Relaxed point defects in AlSi11Y16 (P-4)

Each is one defect in a periodic cell, named by the atoms that it adds and removes. Nearby atoms may have rearranged, and its site needn't be the most stable one. Unless it was free, the lattice is the bulk crystal's, which may come from another functional.

Si in place of one Al atom (AlSi23Y32), relaxed in r2SCAN:
56
Lattice="-8.7951 -8.7951 0 -8.7951 0 8.7951 17.5902 17.5902 -17.5902" pbc="T T T"
Y 9.355 9.384 -17.025
Y 14.821 15.975 -15.974
Y 11.575 11.642 -14.79
Si 8.798 10.991 -14.293
Si 6.586 7.693 -13.191
Si 10.997 14.299 -13.193
Y 12.606 17.006 -12.623
Y 7.173 10.418 -11.566
Y 10.417 11.561 -11.573
Si 7.696 13.193 -10.994
Y 1.622 6.029 -10.414
Y 7.173 7.177 -10.418
Si 4.399 6.598 -9.881
Y 3.817 9.396 -9.444
Y 4.974 12.613 -9.362
Si 2.202 3.292 -8.795
Si 6.593 9.893 -8.792
Y 0.571 0.583 -8.212
Y 8.218 12.621 -8.219
Si 0.003 6.599 -7.694
Y 2.78 5.948 -7.198
Y 6.037 7.162 -7.185
Al 3.298 8.795 -6.596
Si 5.505 13.204 -6.592
Y -2.758 1.633 -6.007
Si 0.01 2.201 -5.495
Y -0.576 4.973 -4.978
Y 0.56 8.206 -4.963
Si -2.202 -1.098 -4.4
Si 2.197 5.511 -4.399
Y -3.821 -3.818 -3.831
Y -3.81 4.976 -3.815
Y -4.978 -0.601 -3.749
Si -4.396 2.197 -3.312
Y -1.622 1.618 -2.774
Y 1.612 2.782 -2.778
Si -1.099 4.398 -2.199
Si 1.091 8.791 -2.188
Y 1.612 6.013 -1.62
Si -4.4 -2.198 -1.093
Y -4.984 0.584 -0.57
Y -3.81 3.819 -0.583
Si -6.598 -5.511 0.002
Si -2.209 1.102 -0.002
Y -9.371 -4.973 0.58
Si -8.785 -2.201 1.097
Y -6.01 -2.769 1.615
Si -5.497 0 2.199
Si -3.29 4.387 2.195
Y -11.565 -7.179 2.782
Y -6.01 2.769 2.783
Y -9.372 -3.826 3.822
Y -8.224 -0.583 3.814
Si -13.195 -6.597 5.49
Si -7.704 0.004 6.585
Y -10.417 -1.623 7.168

One Al vacancy (AlSi22Y32), relaxed in r2SCAN:
55
Lattice="-8.7951 -8.7951 0 -8.7951 0 8.7951 17.5902 17.5902 -17.5902" pbc="T T T"
Y 9.334 9.384 -17.036
Y 14.825 15.948 -15.956
Y 11.544 11.674 -14.897
Si 8.791 11.002 -14.315
Si 6.596 7.679 -13.182
Si 11.023 14.229 -13.182
Y 4.994 5 -12.574
Y 3.829 8.217 -12.585
Y 7.189 10.434 -11.593
Y 10.441 11.552 -11.625
Si 7.725 13.198 -11.002
Y 1.638 6.014 -10.412
Y 7.184 7.194 -10.412
Si 4.41 6.603 -9.86
Y 3.802 9.4 -9.416
Y 4.994 12.608 -9.356
Si 2.235 3.275 -8.837
Si 6.606 9.89 -8.833
Y 0.567 0.585 -8.212
Y -0.542 3.825 -8.236
Si 0.003 6.598 -7.698
Y 2.779 5.988 -7.175
Y 6.035 7.16 -7.179
Si 5.491 13.174 -6.55
Al 3.313 8.838 -6.54
Y 6.067 10.402 -6.101
Si 0.021 2.195 -5.513
Y -0.579 4.963 -4.982
Y 0.584 8.221 -4.965
Si -2.219 -1.021 -4.388
Si 2.197 5.526 -4.385
Y -3.829 -3.805 -3.806
Y -4.972 -0.578 -3.706
Y -1.61 1.616 -2.809
Y 1.616 2.773 -2.805
Si -1.168 4.379 -2.21
Si 1.164 8.812 -2.19
Y -1.628 -1.614 -1.621
Y 1.612 6 -1.614
Si -4.401 -2.206 -1.069
Y -5.015 0.546 -0.464
Y -3.781 3.84 -0.498
Si -6.603 -5.487 -0.048
Si -2.238 1.117 -0.041
Y -9.366 -4.975 0.574
Si -8.782 -2.201 1.101
Y -6.003 -2.763 1.62
Si -5.501 -0.005 2.249
Si -3.284 4.396 2.232
Y -2.773 1.605 2.773
Y -6 2.79 2.771
Y -9.38 -3.821 3.817
Y -8.205 -0.586 3.813
Si -13.186 -6.59 5.495
Si -7.717 0.002 6.582
